Relaxed structures: In0.25Ga0.75As/In0.5Al0.5As on InP(001)

Each layer is strained to the substrate's lattice, and an alloy is one quasirandom cell.

A superlattice of the two layers (Al12As48Ga17In19), relaxed in r2SCAN:
96
Lattice="8.3226 0 0 0 8.3226 0 0 0 34.4769" pbc="T T T"
In 8.269 8.304 0.646
Ga 4.214 4.171 0.7
Ga 8.267 4.173 0.661
Ga 4.224 8.309 0.683
As 2.07 4.18 1.939
As 2.173 8.305 2.004
As 6.249 4.154 2.145
As 6.161 0.006 2.209
In 2.092 2.098 3.514
In 2.092 6.225 3.549
Ga 6.228 6.229 3.535
Ga 6.23 2.093 3.571
As 4.242 2.09 5.024
As 8.241 2.078 5.005
As 4.27 6.231 5.002
As 8.213 6.244 4.98
Ga 4.21 4.176 6.355
Ga 8.27 4.177 6.351
Ga 4.212 8.307 6.361
Ga 8.272 8.307 6.356
As 2.09 4.25 7.631
As 2.078 8.231 7.653
As 6.246 0.002 7.785
As 6.228 4.16 7.765
In 2.098 2.091 9.117
Ga 6.231 2.094 9.132
Ga 2.098 6.227 9.099
Ga 6.233 6.23 9.125
As 8.319 6.158 10.449
As 8.22 2.17 10.534
As 4.176 6.252 10.514
As 4.27 2.07 10.596
Ga 4.205 4.178 11.896
Ga 8.27 4.183 11.922
Ga 4.218 8.307 11.946
In 8.276 8.304 11.953
As 2.091 4.154 13.172
As 2.186 0.012 13.3
As 6.216 4.186 13.36
As 6.147 8.307 13.484
In 2.118 2.124 14.816
Ga 6.199 2.119 14.783
In 2.118 6.204 14.777
Ga 6.198 6.21 14.81
As 8.205 2.174 16.206
As 8.228 6.151 16.185
As 4.278 2.099 16.327
As 4.25 6.225 16.308
Al 8.262 4.175 17.629
Al 4.217 8.311 17.649
Al 4.212 4.174 17.67
In 8.263 8.312 17.67
As 2.069 4.16 18.904
As 2.193 0.006 19.021
As 6.245 4.253 19.071
As 6.119 8.234 19.186
In 2.116 6.206 20.547
In 2.119 2.122 20.554
In 6.208 2.118 20.604
Al 6.209 6.208 20.568
As 8.221 6.24 21.957
As 0.015 2.078 22.088
As 4.268 6.125 22.072
As 4.149 2.188 22.203
Al 4.188 4.196 23.593
In 8.287 4.199 23.595
In 4.191 8.281 23.588
In 8.287 8.279 23.591
As 2.186 4.277 25.003
As 6.126 4.164 25.112
As 2.077 8.215 25.115
As 6.239 0.001 25.221
In 2.116 2.116 26.508
Al 6.208 2.112 26.513
Al 2.112 6.212 26.501
Al 6.21 6.214 26.505
As 0.001 6.123 27.796
As 8.215 2.191 27.914
As 4.16 6.247 27.908
As 4.273 2.072 28.025
Al 4.185 4.195 29.299
Al 8.292 4.197 29.319
Al 4.189 8.285 29.338
In 8.292 8.282 29.305
As 2.093 4.168 30.6
As 6.221 4.286 30.693
As 2.173 8.32 30.725
As 6.145 8.203 30.819
In 2.126 2.126 32.24
In 6.208 2.122 32.188
Al 6.209 6.201 32.239
In 2.123 6.201 32.255
As 8.213 6.134 33.649
As 8.304 2.182 33.719
As 4.196 2.092 33.844
As 4.282 6.223 33.776
